Relaxed point defects in Bi2Sn2O7 (Fd-3m)

Each is one defect in a periodic cell, named by the atoms that it adds and removes. Nearby atoms may have rearranged, and its site needn't be the most stable one. Unless it was free, the lattice is the bulk crystal's, which may come from another functional.

One Bi vacancy (Bi15O56Sn16, charge -3), loosely relaxed in r2SCAN:
87
Lattice="0 10.6253 0 -10.6253 0 0 0 0 10.6253" pbc="T T T"
Sn -2.68 2.678 0.001
Bi -2.495 8.156 0.145
O -1.316 3.975 0.847
O -6.652 9.314 0.854
O -9.345 1.267 1.269
O -6.133 1.331 1.31
O -3.99 3.561 1.333
O -9.312 4.484 1.325
O -7.071 6.632 1.33
O -3.968 6.66 1.323
O -0.851 6.654 1.315
O -3.963 9.782 1.312
O -1.921 1.455 1.45
O -9.175 8.696 1.448
O -6.585 4.044 1.846
O -1.45 9.175 1.929
Bi -0.136 2.497 2.484
Bi -8.144 10.471 2.495
Sn -5.332 2.653 2.645
Sn -7.98 5.294 2.646
Sn -2.672 0.006 2.676
Bi -2.666 5.318 2.664
Bi -5.309 7.94 2.687
Sn 0.001 7.947 2.677
O -3.986 1.342 3.551
O -9.294 6.633 3.555
O -1.318 0.854 3.976
O -6.586 1.845 4.031
O -8.778 4.035 4.034
O -4.423 3.986 3.994
O -1.334 3.974 3.962
O -6.638 6.198 3.988
O -1.334 7.071 3.988
O -9.779 9.318 3.961
O -6.653 9.278 3.982
O -3.555 9.298 3.989
O -3.994 6.641 4.418
O -9.303 1.322 4.487
Sn -10.624 0.001 5.313
Sn -7.971 2.647 5.29
Bi -2.697 2.683 5.274
Sn -5.311 5.316 5.31
Bi -0.008 5.311 5.313
Bi -7.929 7.927 5.321
Sn -2.65 7.979 5.327
Bi -5.314 10.613 5.32
O -1.32 9.302 6.135
O -6.627 3.986 6.198
O -7.066 1.33 6.629
O -3.968 1.347 6.64
O -9.285 3.558 6.631
O -3.992 4.426 6.636
O -6.203 6.641 6.628
O -1.848 6.587 6.581
O -4.044 8.781 6.58
O -0.843 1.308 6.666
O -9.291 6.648 6.655
O -9.309 9.773 6.653
O -1.324 3.998 7.067
O -6.63 9.293 7.07
Sn -7.947 0 7.943
Sn -10.62 2.683 7.943
Bi -5.309 2.711 7.926
Bi -7.961 5.298 7.959
Sn -2.643 5.331 7.974
Sn -5.293 7.974 7.975
Bi -2.474 0.166 8.136
Bi -10.478 8.145 8.136
O -9.17 1.455 8.693
O -4.038 6.582 8.772
O -1.444 1.937 9.176
O -8.696 9.175 9.172
O -6.661 0.842 9.314
O -9.77 3.979 9.302
O -6.656 3.966 9.292
O -3.551 3.992 9.288
O -1.317 6.143 9.3
O -6.63 7.07 9.293
O -4.487 9.294 9.309
O -1.267 9.367 9.355
O -3.962 1.31 9.77
O -9.306 6.655 9.773
Bi -8.112 2.467 10.469
Sn -5.309 0 10.622
Sn -10.623 5.315 10.622
Bi -5.318 5.314 10.618
Sn -7.943 7.951 10.624

One Bi vacancy (Bi15O56Sn16, charge -2, atomic moments summing to 0.9 μB), relaxed in r2SCAN:
87
Lattice="0 10.6253 0 -10.6253 0 0 0 0 10.6253" pbc="T T T"
Sn -2.658 2.689 0.003
Bi -2.392 7.917 0.014
Bi -5.492 5.352 0.209
O -1.228 3.937 0.769
O -6.563 9.262 0.849
O -6.133 1.438 1.185
O -0.784 6.702 1.227
O -9.281 1.388 1.252
O -3.99 3.576 1.309
O -7.133 6.56 1.288
O -1.865 1.482 1.442
O -9.364 4.48 1.367
O -4.093 6.678 1.391
O -4.055 9.845 1.392
O -9.137 8.698 1.467
O -6.556 4.091 1.872
O -1.44 9.166 1.852
Bi -0.064 2.76 2.357
Sn -2.603 0.002 2.609
Sn -5.31 2.65 2.633
Sn -0.011 7.95 2.644
Bi -5.196 8.262 2.573
Sn -8.011 5.284 2.675
Bi -8.254 10.488 2.73
Bi -2.851 5.349 2.842
O -3.906 1.391 3.475
O -9.265 6.676 3.544
O -4.445 4.044 3.946
O -3.499 9.265 3.909
O -9.853 9.364 3.913
O -6.588 1.821 3.97
O -8.805 3.94 3.96
O -1.413 3.923 3.956
O -1.342 7.073 3.959
O -6.765 9.303 4.034
O -1.392 0.805 4.058
O -6.724 6.132 4.068
O -9.232 1.221 4.49
O -3.948 6.587 4.458
Bi -2.605 2.402 5.128
Bi -7.867 7.681 5.24
Sn -0.006 0 5.332
Sn -7.953 2.641 5.264
Sn -5.317 5.315 5.324
Sn -2.645 7.998 5.303
Bi -0.162 5.295 5.436
Bi -5.465 10.589 5.505
O -1.26 9.237 6.143
O -6.553 3.904 6.152
O -1.825 6.568 6.54
O -4.038 8.798 6.547
O -7.111 1.251 6.569
O -0.838 1.378 6.589
O -9.254 3.517 6.633
O -6.161 6.695 6.588
O -4.065 1.384 6.717
O -4.029 4.502 6.703
O -9.339 6.55 6.694
O -9.379 9.803 6.72
O -1.243 4.085 7.116
O -6.571 9.347 7.122
Bi -5.158 2.922 7.85
Sn -10.624 2.66 7.94
Sn -7.967 10.608 7.938
Sn -2.627 5.356 7.984
Sn -5.258 7.966 7.98
Bi -10.495 8.251 7.999
Bi -8.152 5.255 8.098
Bi -2.613 0.144 8.252
O -9.147 1.466 8.711
O -3.899 6.705 8.769
O -1.433 1.909 9.169
O -3.484 3.947 9.22
O -9.773 4.043 9.223
O -8.716 9.17 9.17
O -4.444 9.385 9.237
O -1.333 6.18 9.344
O -6.568 7.122 9.328
O -1.312 9.311 9.333
O -6.718 0.777 9.353
O -6.814 3.873 9.498
O -3.913 1.28 9.811
O -9.205 6.583 9.75
Bi -7.937 2.28 10.46
Sn -10.588 5.331 10.595
Sn -7.933 7.979 10.624
Sn -5.3 10.62 10.601

One Sn vacancy (Bi16O56Sn15, charge -4), loosely relaxed in r2SCAN:
87
Lattice="0 10.6253 0 -10.6253 0 0 0 0 10.6253" pbc="T T T"
Sn -5.312 -0.001 0
Sn -2.656 2.657 0.001
Sn -7.967 7.969 0.001
Bi -2.625 7.992 0.085
O -1.251 3.903 0.841
O -6.72 9.372 0.841
O -9.303 1.323 1.317
O -6.142 1.349 1.345
O -1.759 1.339 1.34
O -4.01 3.496 1.275
O -9.278 4.482 1.347
O -7.129 6.614 1.275
O -3.995 6.627 1.306
O -0.838 6.722 1.252
O -9.284 8.865 1.342
O -3.902 9.786 1.252
O -1.341 9.283 1.762
O -6.571 4.054 1.873
Bi -0.079 2.636 2.632
Bi -7.996 10.546 2.637
Sn -2.656 0 2.657
Sn -5.284 2.674 2.673
Sn -7.951 5.341 2.673
Sn 0.001 7.968 2.657
Bi -2.832 5.31 2.834
Bi -5.313 7.792 2.83
O -4.013 1.272 3.491
O -9.352 6.611 3.491
O -1.252 0.839 3.903
O -4.207 3.914 3.917
O -6.709 6.418 3.915
O -9.786 9.374 3.903
O -1.307 3.997 4.003
O -1.271 7.131 4.014
O -6.629 9.316 4.002
O -3.494 9.353 4.014
O -6.57 1.873 4.054
O -8.752 4.054 4.053
O -3.914 6.711 4.205
O -9.277 1.346 4.48
Bi -5.31 0 5.31
Sn -0.001 0 5.314
Sn -7.952 2.673 5.341
Bi -2.831 2.833 5.314
Bi 0 5.316 5.313
Bi -7.791 7.789 5.315
Sn -2.673 7.951 5.284
O -1.346 9.277 6.146
O -6.71 3.915 6.419
O -7.13 1.273 6.613
O -3.995 1.306 6.623
O -9.351 3.494 6.613
O -9.318 6.629 6.623
O -1.873 6.569 6.571
O -4.054 8.751 6.571
O -0.838 1.252 6.723
O -3.914 4.205 6.711
O -6.418 6.709 6.711
O -9.373 9.787 6.723
O -1.272 4.013 7.134
O -6.612 9.351 7.133
Bi -5.312 2.83 7.79
Bi -7.797 5.313 7.791
Sn -7.967 0 7.968
Bi -2.636 0.078 7.995
Sn -10.624 2.657 7.969
Sn -2.673 5.284 7.953
Bi -10.542 7.994 7.99
Sn -5.341 7.952 7.953
O -4.056 6.569 8.75
O -9.283 1.34 8.865
O -1.338 1.76 9.286
O -6.626 3.998 9.318
O -1.348 6.144 9.28
O -8.864 9.286 9.285
O -4.481 9.28 9.276
O -1.319 9.304 9.31
O -6.721 0.84 9.373
O -9.784 3.904 9.371
O -3.495 4.012 9.352
O -6.612 7.13 9.352
O -3.902 1.252 9.785
O -9.371 6.722 9.785
Bi -7.987 2.631 10.548
Bi -10.622 0.004 10.623
Sn -10.624 5.312 10.624
Bi -5.308 5.315 10.621

One Sn vacancy (Bi16O56Sn15, charge -3, atomic moments summing to 0.9 μB), relaxed in r2SCAN:
87
Lattice="0 10.6253 0 -10.6253 0 0 0 0 10.6253" pbc="T T T"
Sn -2.657 2.658 0.001
Sn -7.966 7.968 0.002
Sn -5.312 10.624 0.001
Bi -2.617 7.996 0.091
O -1.25 3.904 0.843
O -6.719 9.372 0.845
O -9.301 1.324 1.324
O -6.143 1.35 1.346
O -1.755 1.339 1.342
O -4.004 3.503 1.281
O -9.279 4.482 1.35
O -7.122 6.619 1.281
O -3.997 6.627 1.332
O -0.843 6.719 1.255
O -9.283 8.869 1.344
O -3.905 9.779 1.255
O -1.342 9.281 1.76
O -6.562 4.063 1.883
Bi -0.076 2.634 2.619
Bi -8.001 10.546 2.626
Sn -5.281 2.673 2.673
Sn -7.952 5.344 2.674
Sn 0.001 7.966 2.658
Sn -2.657 10.624 2.657
Bi -2.824 5.316 2.827
Bi -5.307 7.803 2.824
O -4.009 1.273 3.499
O -9.349 6.617 3.501
O -1.26 0.844 3.911
O -4.176 3.904 3.92
O -6.718 6.449 3.919
O -9.781 9.367 3.911
O -1.342 3.987 4.022
O -1.276 7.121 4.009
O -6.641 9.281 4.021
O -3.503 9.348 4.009
O -6.563 1.875 4.06
O -8.752 4.06 4.058
O -3.913 6.712 4.185
O -9.277 1.345 4.478
Bi -5.308 0.001 5.307
Sn -0.001 0.001 5.314
Sn -7.952 2.673 5.34
Bi -2.822 2.823 5.316
Bi -0.001 5.317 5.312
Bi -7.796 7.799 5.317
Sn -2.673 7.951 5.284
O -1.346 9.276 6.148
O -6.712 3.914 6.437
O -7.121 1.278 6.618
O -3.984 1.337 6.602
O -9.347 3.504 6.618
O -9.284 6.643 6.602
O -1.874 6.562 6.565
O -4.061 8.748 6.565
O -0.843 1.26 6.716
O -3.904 4.175 6.707
O -6.448 6.718 6.708
O -9.365 9.781 6.715
O -1.274 4.008 7.126
O -6.618 9.349 7.124
Bi -5.319 2.819 7.793
Bi -7.808 5.304 7.796
Sn -7.965 0.001 7.968
Bi -2.637 0.074 8.008
Sn -10.623 2.658 7.969
Sn -2.672 5.28 7.952
Bi -10.546 7.998 8.002
Sn -5.344 7.952 7.952
O -4.067 6.558 8.74
O -9.283 1.34 8.868
O -1.338 1.756 9.286
O -6.624 4 9.294
O -3.501 4.008 9.348
O -1.347 6.144 9.278
O -6.616 7.124 9.349
O -8.868 9.286 9.284
O -4.48 9.281 9.272
O -1.321 9.304 9.304
O -6.718 0.845 9.371
O -9.777 3.907 9.368
O -3.902 1.251 9.783
O -9.371 6.723 9.783
Bi -7.988 2.625 10.546
Bi -10.622 0.008 10.62
Sn -10.623 5.312 10.623
Bi -5.308 5.317 10.619

One interstitial O atom (Bi16O57Sn16, charge -2), loosely relaxed in r2SCAN:
89
Lattice="0 10.6253 0 -10.6253 0 0 0 0 10.6253" pbc="T T T"
Bi -10.616 0.004 0.002
Sn -5.316 0.012 0.006
Bi -7.942 2.688 0.014
Sn -2.669 2.659 0.007
Sn -10.616 5.31 0.007
Bi -5.332 5.282 0.007
Sn -7.965 7.957 0.006
Bi -2.664 7.967 0.011
O -1.328 3.984 0.858
O -6.639 9.295 0.858
O -9.289 1.341 1.33
O -6.188 1.349 1.342
O -1.814 1.314 1.31
O -4.007 3.533 1.343
O -9.279 4.436 1.344
O -7.096 6.622 1.347
O -3.991 6.634 1.328
O -0.847 6.656 1.308
O -9.313 8.815 1.307
O -3.971 9.78 1.309
O -6.642 3.987 1.508
O -1.33 9.296 1.8
Bi -7.951 0.019 2.687
Sn -2.669 0.012 2.655
Bi -10.612 2.687 2.677
Sn -5.39 2.731 2.725
Sn -7.894 5.238 2.729
Bi -2.677 5.292 2.683
Bi -5.345 7.95 2.669
Sn -10.613 7.956 2.654
O -4.008 1.347 3.525
O -9.279 6.618 3.525
O -1.33 0.86 3.981
O -6.641 1.509 3.98
O -9.115 3.985 3.981
O -6.64 3.984 3.984
O -4.167 3.982 3.979
O -1.331 3.987 3.987
O -6.641 6.457 3.982
O -1.328 7.112 3.979
O -9.767 9.3 3.976
O -6.641 9.295 3.985
O -3.517 9.298 3.98
O -9.276 1.347 4.43
O -4.003 6.617 4.431
Sn -7.894 2.731 5.233
Sn -5.386 5.236 5.233
Sn -10.615 0.011 5.305
Bi -5.331 0.019 5.279
Bi -2.674 2.684 5.287
Bi -10.607 5.291 5.283
Bi -7.936 7.951 5.293
Sn -2.669 7.957 5.305
O -1.332 9.3 6.163
O -6.641 3.985 6.456
O -7.093 1.348 6.615
O -3.987 1.335 6.626
O -9.277 3.532 6.617
O -4.003 4.436 6.613
O -9.284 6.632 6.63
O -6.189 6.621 6.616
O -1.812 6.654 6.648
O -9.311 9.779 6.647
O -0.844 1.314 6.65
O -3.972 8.811 6.65
O -1.327 3.985 7.108
O -6.643 9.293 7.106
Sn -7.967 0.011 7.949
Bi -7.937 5.28 7.947
Bi -2.661 0.004 7.951
Sn -10.613 2.659 7.953
Bi -5.336 2.671 7.951
Sn -2.669 5.31 7.95
Bi -10.614 7.955 7.965
Sn -5.315 7.957 7.955
O -9.311 1.314 8.806
O -3.973 6.652 8.806
O -6.639 0.858 9.288
O -1.328 1.805 9.292
O -9.765 3.983 9.295
O -6.637 3.979 9.294
O -3.515 3.987 9.293
O -1.328 6.165 9.29
O -6.641 7.109 9.293
O -8.821 9.298 9.292
O -4.459 9.297 9.293
O -1.329 9.294 9.297
O -3.974 1.317 9.774
O -9.316 6.658 9.775

One interstitial Bi atom (Bi17O56Sn16, charge +5), loosely relaxed in r2SCAN:
89
Lattice="0 10.6253 0 -10.6253 0 0 0 0 10.6253" pbc="T T T"
Sn -0.067 5.276 0.005
Bi -0.165 0.023 0.176
Bi -5.318 5.172 0.164
O -1.436 3.885 0.741
O -6.675 9.281 0.819
O -2.06 1.227 1.213
O -4.068 3.264 1.232
O -7.01 6.631 1.216
O -9.296 8.931 1.221
O -6.271 1.23 1.298
O -4.062 9.624 1.297
O -9.298 1.478 1.381
O -9.296 4.509 1.367
O -3.863 6.64 1.403
O -0.822 6.618 1.394
O -6.607 4.039 1.707
O -1.278 9.33 1.694
Bi -7.86 10.618 2.431
Sn -5.541 2.581 2.627
Sn -7.877 5.409 2.601
Bi -5.322 7.996 2.58
Sn -10.547 8.054 2.565
Sn -2.74 10.376 2.635
Bi -2.501 2.782 2.7
Bi -2.421 5.82 2.824
Bi -10.103 2.875 2.854
O -4.018 1.284 3.244
O -9.131 6.824 3.369
O -1.437 0.732 3.885
O -4.55 3.835 3.928
O -8.565 3.977 3.907
O -1.35 7.382 3.891
O -6.727 1.684 3.979
O -6.579 6.221 3.965
O -3.659 9.205 3.987
O -9.752 9.315 3.998
O -6.682 9.301 3.959
O -0.958 4.352 4.294
O -9.394 1.48 4.523
O -3.859 6.573 4.476
Bi -8.155 8.016 5.028
Sn -5.27 5.253 5.224
Sn -0.067 0.045 5.258
Sn -2.654 8.012 5.345
Sn -7.92 2.659 5.354
Bi -5.427 10.553 5.359
Bi -2.668 2.726 5.723
Bi -0.137 5.173 5.915
O -6.657 4.024 6.182
O -1.368 9.341 6.188
O -9.366 6.559 6.343
O -7.084 1.327 6.631
O -0.924 1.388 6.605
O -9.432 3.546 6.585
O -3.894 4.434 6.569
O -1.768 6.508 6.567
O -9.367 9.84 6.637
O -3.954 1.343 6.685
O -5.993 6.521 6.699
O -3.962 8.839 6.657
O -6.577 9.351 7.012
O -1.354 3.961 7.293
Bi -7.616 5.47 7.857
Sn -5.326 8.01 7.94
Bi -2.638 10.484 7.902
Sn -7.952 10.599 7.911
Sn -10.593 2.54 8.019
Sn -2.772 5.361 8.027
Bi -5.407 2.493 8.082
Bi -10.398 8.122 8.102
O -9.187 1.353 8.803
O -3.981 6.733 8.838
O -6.621 0.817 9.24
O -1.335 1.655 9.233
O -3.648 3.966 9.213
O -6.704 7.147 9.179
O -8.782 9.241 9.191
O -6.64 4.101 9.281
O -1.423 6.137 9.342
O -4.432 9.282 9.278
O -1.193 9.275 9.3
O -9.845 3.875 9.38
O -4.065 1.302 9.639
O -9.405 6.679 9.809
Sn -2.698 2.616 10.35
Bi -8.163 2.71 10.434
Bi -2.728 7.868 10.44
Sn -7.985 7.935 10.582
Sn -5.309 10.594 10.596

One interstitial Bi atom (Bi17O56Sn16, charge +3), loosely relaxed in r2SCAN:
89
Lattice="0 10.6253 0 -10.6253 0 0 0 0 10.6253" pbc="T T T"
Sn -0.059 5.253 0.023
Bi -0.224 0.08 0.08
Bi -5.229 5.086 0.079
O -1.447 3.869 0.746
O -6.663 9.278 0.808
O -2.071 1.197 1.172
O -4.117 3.241 1.172
O -6.318 1.277 1.254
O -7.099 6.696 1.305
O -9.245 8.841 1.304
O -4.033 9.621 1.25
O -9.317 1.403 1.392
O -9.345 4.495 1.412
O -3.914 6.621 1.396
O -0.816 6.589 1.416
O -6.679 4.039 1.692
O -1.273 9.26 1.694
Bi -5.451 7.9 2.549
Bi -8.021 10.494 2.53
Sn -5.586 2.611 2.596
Sn -7.936 5.404 2.625
Sn -10.534 8.002 2.624
Sn -2.702 10.353 2.596
Bi -2.54 2.774 2.738
Bi -10.141 2.853 2.835
Bi -2.457 5.797 2.835
O -4.112 1.201 3.218
O -9.313 6.625 3.563
O -1.442 0.779 3.847
O -4.534 3.868 3.849
O -8.616 3.958 3.941
O -6.552 6.177 3.914
O -1.356 7.323 3.94
O -9.757 9.379 3.921
O -6.682 1.705 4.017
O -6.595 9.347 3.951
O -3.608 9.258 4.018
O -1.104 4.209 4.212
O -9.343 1.43 4.47
O -3.885 6.597 4.471
Bi -5.227 0.083 5.084
Sn -0.06 0.043 5.234
Sn -5.271 5.253 5.235
Sn -7.932 2.64 5.384
Sn -2.671 8.007 5.384
Bi -7.893 8.096 5.422
Bi -10.484 5.45 5.452
Bi -2.458 2.859 5.769
O -6.552 3.932 6.16
O -1.383 9.391 6.158
O -3.906 1.403 6.597
O -0.818 1.434 6.574
O -9.313 3.579 6.6
O -3.875 4.496 6.571
O -6.138 6.597 6.589
O -1.733 6.627 6.601
O -9.327 9.802 6.575
O -7.096 1.318 6.676
O -3.994 8.843 6.675
O -9.123 6.818 6.827
O -6.703 9.237 7.058
O -1.342 3.971 7.289
Bi -5.44 2.542 7.894
Sn -5.355 7.946 7.925
Bi -2.75 10.497 7.885
Sn -7.995 10.584 7.928
Sn -10.532 2.648 7.984
Sn -2.667 5.408 7.984
Bi -7.85 5.433 8.057
Bi -10.513 8.043 8.1
O -9.238 1.328 8.81
O -3.987 6.7 8.81
O -1.278 1.71 9.225
O -3.6 4.037 9.228
O -6.702 7.077 9.219
O -8.864 9.237 9.221
O -6.669 0.816 9.257
O -6.581 3.942 9.348
O -4.499 9.266 9.261
O -9.755 3.944 9.358
O -1.362 6.185 9.351
O -1.373 9.354 9.353
O -4.042 1.273 9.595
O -9.335 6.612 9.787
Sn -2.701 2.61 10.32
Bi -8.024 2.534 10.47
Bi -2.801 7.933 10.472
Sn -7.984 7.954 10.573
Sn -5.326 10.613 10.593

One interstitial Bi atom (Bi17O56Sn16, charge +2, atomic moments summing to 0.9 μB), loosely relaxed in r2SCAN:
89
Lattice="0 10.6253 0 -10.6253 0 0 0 0 10.6253" pbc="T T T"
Sn -5.308 10.592 0.003
Bi -0.254 0.077 0.124
Sn -0.074 5.242 0.061
O -1.511 3.903 0.699
O -6.635 9.242 0.827
O -2.003 1.223 1.145
O -4.191 3.223 1.095
O -4.17 6.538 1.197
O -3.947 9.675 1.25
O -6.319 1.209 1.278
O -7.156 6.689 1.349
O -9.198 8.853 1.304
O -9.375 1.398 1.445
O -9.349 4.427 1.387
O -0.722 6.604 1.442
O -6.714 3.999 1.658
O -1.23 9.31 1.794
Bi -7.941 10.503 2.459
Sn -5.599 2.584 2.564
Sn -7.958 5.333 2.63
Bi -5.547 7.802 2.594
Sn -10.477 8.033 2.632
Sn -2.653 10.505 2.617
Bi -2.61 3.197 2.671
Bi -2.558 6.103 2.698
Bi -10.214 2.74 2.935
O -4.138 1.209 3.248
O -9.282 6.614 3.532
O -4.575 3.865 3.818
O -1.346 0.827 3.876
O -8.627 3.909 3.939
O -6.503 6.1 3.854
O -6.587 9.345 3.925
O -6.681 1.716 4.02
O -9.694 9.362 3.968
O -1.144 7.338 4.147
O -3.49 9.335 4.053
O -1.204 4.345 4.159
O -9.348 1.437 4.516
O -3.916 6.673 4.527
Bi -5.146 0.09 5.007
Sn -0.047 0.034 5.233
Sn -5.23 5.249 5.221
Bi -10.598 5.673 5.313
Sn -7.919 2.621 5.397
Sn -2.655 8.035 5.422
Bi -8.023 8.281 5.461
Bi -2.44 2.839 5.73
O -6.581 3.987 6.123
O -1.37 9.421 6.187
O -3.827 4.489 6.507
O -9.241 9.892 6.517
O -3.858 1.369 6.551
O -0.804 1.388 6.608
O -6.083 6.526 6.619
O -1.752 6.636 6.636
O -7.088 1.31 6.703
O -9.22 3.524 6.688
O -3.969 8.843 6.732
O -9.145 6.869 6.827
O -6.724 9.2 7.117
O -1.353 3.915 7.305
Bi -7.735 5.311 7.747
Bi -2.584 10.528 7.804
Sn -5.36 7.922 7.932
Bi -5.45 2.364 7.978
Sn -10.514 2.635 7.983
Sn -2.664 5.361 7.973
Sn -7.991 10.581 7.981
Bi -10.536 7.83 8.308
O -3.98 6.661 8.795
O -9.225 1.326 8.853
O -6.591 0.747 9.233
O -1.272 1.695 9.215
O -6.705 3.829 9.203
O -3.605 4.001 9.205
O -6.676 7.008 9.24
O -8.836 9.198 9.22
O -1.312 6.124 9.31
O -4.532 9.177 9.345
O -9.808 3.899 9.421
O -1.414 9.332 9.395
O -4.049 1.237 9.602
O -9.403 6.648 9.878
Sn -2.71 2.568 10.31
Bi -8.174 2.7 10.522
Bi -5.292 5.081 10.547
Bi -2.941 8.038 10.479
Sn -7.953 7.927 10.556

One interstitial Sn atom (Bi16O56Sn17, charge +4), loosely relaxed in r2SCAN:
89
Lattice="0 10.6253 0 -10.6253 0 0 0 0 10.6253" pbc="T T T"
Sn -5.347 0 0.001
Sn -0.033 5.223 0.056
Bi -5.464 5.361 0.079
Bi -0.034 10.46 0.157
O -1.341 3.762 0.836
O -6.73 9.359 0.839
O -2.019 1.18 1.132
O -7.064 6.661 1.241
O -9.34 8.847 1.248
O -9.211 4.461 1.331
O -4.019 9.682 1.264
O -6.14 1.256 1.41
O -9.204 1.353 1.35
O -3.836 3.319 1.403
O -0.82 6.493 1.438
O -4.01 6.719 1.372
O -1.284 9.237 1.713
O -6.489 4.107 1.769
Bi -7.724 0.035 2.515
Sn -2.273 2.604 2.546
Sn -7.88 5.397 2.618
Sn -10.571 7.94 2.602
Sn -2.697 10.371 2.622
Sn -5.385 2.666 2.678
Bi -2.551 5.747 2.712
Bi -9.985 2.774 2.808
Bi -5.353 7.917 2.815
O -3.783 1.426 3.317
O -9.218 6.69 3.468
O -1.265 0.838 3.665
O -1.46 3.839 3.854
O -8.538 3.956 3.922
O -6.547 6.214 3.916
O -1.392 7.234 3.915
O -6.611 1.746 4.003
O -3.614 9.242 3.98
O -9.821 9.257 3.984
O -4.502 3.87 4.091
O -6.695 9.299 4.101
O -3.976 6.666 4.442
O -9.272 1.417 4.469
Sn -0.035 0.075 5.178
Bi -8.279 8.148 5.226
Sn -5.323 5.326 5.271
Sn -7.872 2.635 5.376
Sn -2.672 8.005 5.352
Bi -0.078 5.28 5.549
Bi -5.407 10.513 5.513
Bi -2.879 2.896 5.621
O -1.422 9.449 6.025
O -6.665 4.055 6.191
O -9.348 3.543 6.547
O -9.278 9.863 6.494
O -0.867 1.342 6.563
O -3.932 4.575 6.596
O -9.411 6.566 6.628
O -1.773 6.635 6.605
O -4.032 8.83 6.627
O -7.063 1.305 6.671
O -4 1.357 6.742
O -6.12 6.577 6.689
O -1.323 4.047 7.112
O -6.618 9.339 7.113
Bi -2.398 0.019 7.76
Bi -7.716 5.383 7.79
Sn -10.612 2.649 7.901
Sn -8.027 10.597 7.935
Sn -2.685 5.392 8.005
Sn -5.337 7.979 7.954
Bi -5.399 2.479 8.159
Bi -10.58 7.774 8.265
O -9.25 1.389 8.744
O -3.952 6.738 8.815
O -1.387 1.756 9.092
O -3.571 4.015 9.216
O -8.868 9.263 9.238
O -6.685 0.839 9.286
O -6.688 4.06 9.319
O -1.28 6.107 9.297
O -6.671 7.1 9.261
O -1.292 9.301 9.33
O -9.853 3.884 9.361
O -4.542 9.249 9.35
O -4.139 1.372 9.713
O -9.394 6.669 9.863
Sn -2.689 2.63 10.331
Bi -8.181 2.673 10.371
Bi -2.938 8.092 10.479
Sn -7.976 7.985 10.585

One interstitial Sn atom (Bi16O56Sn17, charge +2), loosely relaxed in r2SCAN:
89
Lattice="0 10.6253 0 -10.6253 0 0 0 0 10.6253" pbc="T T T"
Sn -0.065 5.245 0.018
Bi -0.25 0.081 0.1
Bi -5.224 5.058 0.097
O -1.449 3.872 0.665
O -6.666 9.281 0.813
O -2.087 1.206 1.177
O -4.11 3.224 1.176
O -6.317 1.277 1.264
O -7.109 6.696 1.319
O -9.246 8.834 1.313
O -4.028 9.624 1.255
O -9.367 1.4 1.387
O -9.365 4.497 1.424
O -3.926 6.571 1.397
O -0.811 6.565 1.43
O -6.681 4.045 1.691
O -1.266 9.259 1.693
Bi -8.032 10.5 2.53
Sn -5.594 2.614 2.603
Sn -7.95 5.395 2.634
Bi -5.45 7.87 2.575
Sn -10.541 7.988 2.631
Sn -2.699 10.345 2.603
Sn -2.592 2.725 2.654
Bi -2.445 5.717 2.847
Bi -10.228 2.859 2.853
O -4.104 1.208 3.207
O -9.311 6.627 3.568
O -1.423 0.695 3.854
O -4.618 3.883 3.862
O -6.563 6.188 3.917
O -9.742 9.361 3.928
O -6.59 9.359 3.926
O -6.687 1.706 4.026
O -8.622 3.966 3.955
O -1.349 7.323 3.952
O -3.608 9.256 4.029
O -1.019 4.3 4.264
O -9.358 1.437 4.479
O -3.885 6.589 4.482
Bi -5.207 0.1 5.051
Sn -0.057 0.031 5.232
Sn -5.283 5.255 5.235
Sn -7.941 2.642 5.384
Sn -2.665 7.999 5.384
Bi -7.907 8.147 5.43
Bi -10.441 5.49 5.484
Bi -2.446 2.876 5.654
O -6.565 3.94 6.181
O -1.38 9.387 6.175
O -3.893 1.412 6.538
O -3.869 4.496 6.548
O -0.819 1.434 6.557
O -9.307 3.583 6.605
O -6.124 6.591 6.604
O -1.729 6.633 6.607
O -9.308 9.821 6.564
O -7.099 1.33 6.685
O -3.98 8.842 6.684
O -9.029 6.912 6.923
O -6.699 9.24 7.073
O -1.329 3.984 7.264
Bi -2.707 10.518 7.841
Bi -5.425 2.55 7.875
Sn -5.347 7.951 7.929
Sn -7.992 10.59 7.936
Sn -10.543 2.658 7.968
Bi -7.809 5.429 8.049
Sn -2.658 5.396 7.966
Bi -10.519 8.011 8.159
O -9.237 1.343 8.794
O -3.97 6.701 8.794
O -1.278 1.702 9.208
O -3.605 4.036 9.211
O -6.693 7.077 9.229
O -8.863 9.242 9.23
O -6.677 0.807 9.272
O -6.571 3.91 9.347
O -1.35 6.191 9.334
O -4.511 9.252 9.283
O -9.749 3.944 9.351
O -1.407 9.356 9.359
O -4.048 1.269 9.593
O -9.343 6.622 9.811
Sn -2.703 2.607 10.297
Bi -8.046 2.538 10.463
Bi -2.828 7.931 10.475
Sn -7.978 7.958 10.58
Sn -5.324 10.617 10.604
